Relaxed surfaces of ThLa3N4 (Pm-3m)

Miller indices refer to the conventional cell with roughly a = 5.3 Å. A slab's termination, or an adsorbate's site, needn't be the most stable one. Unless it was free, the lattice is the bulk crystal's, which may come from another functional.

A (100) slab (6 La, 8 N and 2 Th atoms), relaxed in RPBE with the first 8 atoms held:
16
Lattice="5.296 0 0 0 5.296 0 0 0 23.584" pbc="T T F"
Th 0 0 10.468
N 2.648 0 10.468
N 0 2.648 10.468
La 2.648 2.648 10.468
N 0 0 13.116
La 2.648 0 13.116
La 0 2.648 13.116
N 2.648 2.648 13.116
La 2.648 0 7.906
La 0 2.648 7.906
N 2.648 2.648 7.958
N 0 0 8.148
Th 0 0 15.571
N 2.648 0 15.644
N 0 2.648 15.644
La 2.648 2.648 15.687

A (100) slab (6 La, 8 N and 2 Th atoms), relaxed in RPBE with the first 8 atoms held:
16
Lattice="5.296 0 0 0 5.296 0 0 0 23.584" pbc="T T F"
La 2.648 0 6.656
La 0 2.648 6.656
N 2.648 2.648 6.708
N 0 0 6.898
Th 0 0 9.218
N 2.648 0 9.218
N 0 2.648 9.218
La 2.648 2.648 9.218
La 2.648 0 11.963
La 0 2.648 11.963
N 2.648 2.648 12.121
N 0 0 12.25
Th 0 0 14.502
N 2.648 0 14.47
N 0 2.648 14.47
La 2.648 2.648 14.551

A (100) slab (6 La, 8 N and 2 Th atoms), relaxed in RPBE with the first 8 atoms held:
16
Lattice="5.296 0 0 0 5.296 0 0 0 23.584" pbc="T T F"
La 2.648 2.648 6.647
N 2.648 0 6.69
N 0 2.648 6.69
Th 0 0 6.763
N 0 0 9.218
La 2.648 0 9.218
La 0 2.648 9.218
N 2.648 2.648 9.218
Th 0 0 11.943
La 2.648 2.648 11.921
N 2.648 0 12.073
N 0 2.648 12.073
N 0 0 14.232
N 2.648 2.648 14.422
La 2.648 0 14.513
La 0 2.648 14.513

A (100) slab with N added as an adsorbate (6 La, 9 N and 2 Th atoms), relaxed in RPBE with the first 8 atoms held:
17
Lattice="5.296 0 0 0 5.296 0 0 0 23.584" pbc="T T F"
La 2.648 2.648 6.647
N 2.648 0 6.69
N 0 2.648 6.69
Th 0 0 6.763
N 0 0 9.218
La 2.648 0 9.218
La 0 2.648 9.218
N 2.648 2.648 9.218
N 2.802 0.001 11.901
N 0.001 2.802 11.901
Th 5.27 5.27 11.929
La 2.658 2.658 11.983
N 0.044 0.044 14.167
N 2.502 2.502 14.438
La 2.697 0.109 14.699
La 0.109 2.697 14.699
N 0.089 0.089 15.538
